Relaxed surfaces of PdAs2 (Pa-3)

Miller indices refer to the conventional cell with roughly a = 6.0 Å. A slab's termination, or an adsorbate's site, needn't be the most stable one. Unless it was free, the lattice is the bulk crystal's, which may come from another functional.

A (100) slab with C added as an adsorbate (As16CPd8), relaxed in RPBE with the first 12 atoms held:
25
Lattice="6.1216 0 0 0 6.1216 0 0 0 24.8856" pbc="T T F"
As 2.246 2.051 6.053
As 0.814 5.112 6.053
Pd 0.015 2.903 6.804
Pd 3.046 5.964 6.804
As 5.429 0.558 7.234
As 3.753 3.619 7.234
As 2.316 0.943 8.956
As 0.745 4.003 8.956
Pd 6.091 0.182 9.676
Pd 3.092 3.243 9.676
As 5.43 2.545 10.342
As 3.753 5.606 10.342
As 2.354 2.52 12.035
As 0.701 5.615 12.035
Pd 3.05 0.193 12.741
Pd 0.02 3.253 12.687
As 3.796 3.978 13.33
As 5.401 0.912 13.424
As 0.737 3.837 15.079
As 2.495 0.623 15.298
Pd 3.188 3.288 15.645
Pd 5.902 6.075 15.744
C 3.758 5.385 16.007
As 5.422 2.451 16.51
As 4.599 4.776 17.597

A (100) slab with C added as an adsorbate (As16CPd8), relaxed in RPBE with the first 12 atoms held:
25
Lattice="6.1216 0 0 0 6.1216 0 0 0 24.8856" pbc="T T F"
As 2.246 2.051 6.053
As 0.814 5.112 6.053
Pd 0.015 2.903 6.804
Pd 3.046 5.964 6.804
As 5.429 0.558 7.234
As 3.753 3.619 7.234
As 2.316 0.943 8.956
As 0.745 4.003 8.956
Pd 6.091 0.182 9.676
Pd 3.092 3.243 9.676
As 5.43 2.545 10.342
As 3.753 5.606 10.342
As 2.339 2.553 12.017
As 0.685 5.622 12.013
Pd 3.042 0.18 12.696
Pd 6.103 3.29 12.727
As 5.376 0.964 13.346
As 3.764 3.971 13.442
As 2.279 0.683 15.092
As 0.654 4.132 15.127
Pd 2.976 3.062 15.611
Pd 6.02 0.387 15.727
C 4.458 1.902 16.465
As 3.814 0.151 17.004
As 0.001 2.627 17.042

A (100) slab with C added as an adsorbate (As16CPd8), relaxed in RPBE with the first 12 atoms held:
25
Lattice="6.1216 0 0 0 6.1216 0 0 0 24.8856" pbc="T T F"
As 2.246 2.051 6.053
As 0.814 5.112 6.053
Pd 0.015 2.903 6.804
Pd 3.046 5.964 6.804
As 5.429 0.558 7.234
As 3.753 3.619 7.234
As 2.316 0.943 8.956
As 0.745 4.003 8.956
Pd 6.091 0.182 9.676
Pd 3.092 3.243 9.676
As 5.43 2.545 10.342
As 3.753 5.606 10.342
As 2.371 2.615 12.044
As 0.738 5.606 12.011
Pd 3.067 0.246 12.699
Pd 6.111 3.274 12.735
As 5.427 0.941 13.33
As 3.749 4.06 13.488
As 2.34 0.96 15.045
As 0.525 3.715 15.216
Pd 6.055 0.039 15.635
Pd 2.95 3.345 15.756
C 3.881 0.562 16.207
As 5.006 2.08 16.846
As 4.251 5.058 17.123

A (100) slab with CH3 added as an adsorbate (As16CH3Pd8), relaxed in RPBE with the first 12 atoms held:
28
Lattice="6.1216 0 0 0 6.1216 0 0 0 24.8856" pbc="T T F"
As 2.246 2.051 6.053
As 0.814 5.112 6.053
Pd 0.015 2.903 6.804
Pd 3.046 5.964 6.804
As 5.429 0.558 7.234
As 3.753 3.619 7.234
As 2.316 0.943 8.956
As 0.745 4.003 8.956
Pd 6.091 0.182 9.676
Pd 3.092 3.243 9.676
As 5.43 2.545 10.342
As 3.753 5.606 10.342
As 2.371 2.542 12.032
As 0.716 5.591 12.009
Pd 3.047 0.201 12.71
Pd 0.025 3.242 12.735
As 5.413 0.902 13.37
As 3.793 4.006 13.399
As 0.756 3.838 15.118
As 2.4 0.749 15.165
Pd 0.006 0.025 15.647
Pd 3.102 3.124 15.668
As 5.377 2.291 16.346
As 3.87 5.355 16.437
C 5.778 2.512 18.298
H 0.691 2.203 18.49
H 5.631 3.561 18.58
H 5.085 1.869 18.854
